Relaxed structures from a DFT study of the etch step (*Ge)(*Si)(*SiH)SiF + HF(g) → (*Ge)(*SiH)SiF2 + *SiH (HF breaking the Si-Si back bond; Ge in place of one of the site's Si neighbours) on Si(100)-(2×1), with one H on each dimer atom

They can include metastable forms and reference structures, such as a clean host or a free molecule. Learned potentials proposed many of the starting structures, and made any amorphous part.

A slab (F2GeH24Si55), relaxed in r2SCAN+rVV10 with the first 32 atoms held:
82
Lattice="10.8715 0 0 0 10.8715 0 0 0 25" pbc="T T F"
H 0.806 0.806 6.006
H 6.239 0.804 6
H 1.912 1.912 6.006
H 7.35 1.914 6
H 3.524 3.524 6.006
H 8.957 3.522 6
H 4.63 4.63 6.006
H 10.068 4.632 6
H 0.804 6.239 6
H 6.242 6.242 6.006
H 7.348 7.348 6.006
H 1.914 7.35 6
H 3.522 8.957 6
H 8.959 8.959 6.006
H 4.632 10.068 6
H 10.066 10.066 6.006
Si 0 0 6.928
Si 5.436 0 6.928
Si 2.718 2.718 6.928
Si 8.154 2.718 6.928
Si 0 5.436 6.928
Si 5.436 5.436 6.928
Si 2.718 8.154 6.928
Si 8.154 8.154 6.928
Si 4.077 1.359 8.287
Si 9.513 1.359 8.287
Si 1.359 4.077 8.287
Si 6.795 4.077 8.287
Si 4.077 6.795 8.287
Si 9.513 6.795 8.287
Si 1.359 9.513 8.287
Si 6.795 9.513 8.287
Si 2.728 0.007 9.635
Si 8.127 0.024 9.642
Si 5.451 2.695 9.646
Si 8.193 5.405 9.649
Si 2.692 5.454 9.646
Si 0.023 8.12 9.64
Si 5.417 8.171 9.635
Si 10.855 2.743 9.655
Si 4.056 4.062 10.93
Si 6.8 6.783 10.91
Si 9.509 9.502 10.903
Si 1.367 1.381 10.953
Si 4.082 9.546 11.029
Si 6.791 1.364 11.083
Si 9.539 4.08 11.112
Si 1.36 6.787 11.087
Si 5.43 5.42 12.215
Si 8.154 8.142 12.225
Si 10.859 10.861 12.215
Si 2.733 2.723 12.309
Si 2.713 8.218 12.402
Si 8.146 2.724 12.483
Si 0.023 5.445 12.544
Si 5.437 10.853 12.469
Si 4.192 6.84 13.59
Si 9.539 1.233 13.694
Si 4.007 1.373 13.747
Si 6.703 4.158 13.726
Si 9.42 6.868 13.736
Si 6.862 9.413 13.711
Si 1.267 9.574 13.699
Ge 1.417 3.961 13.906
H 3.265 5.939 14.325
Si 5.924 7.652 14.945
Si 10.357 8.654 14.939
Si 8.635 10.336 14.933
Si 2.188 0.448 14.958
Si 0.412 2.074 14.979
Si 5.082 3.042 15.013
Si 7.623 5.947 14.954
Si 3.093 4.179 15.67
H 2.566 0.03 16.337
H 5.665 2.497 16.276
H 7.995 5.566 16.348
H 5.502 8.043 16.32
H 10.748 8.285 16.331
H 8.26 10.736 16.321
H 10.854 2.396 16.367
F 3.222 5.505 16.553
F 2.562 3.14 16.782
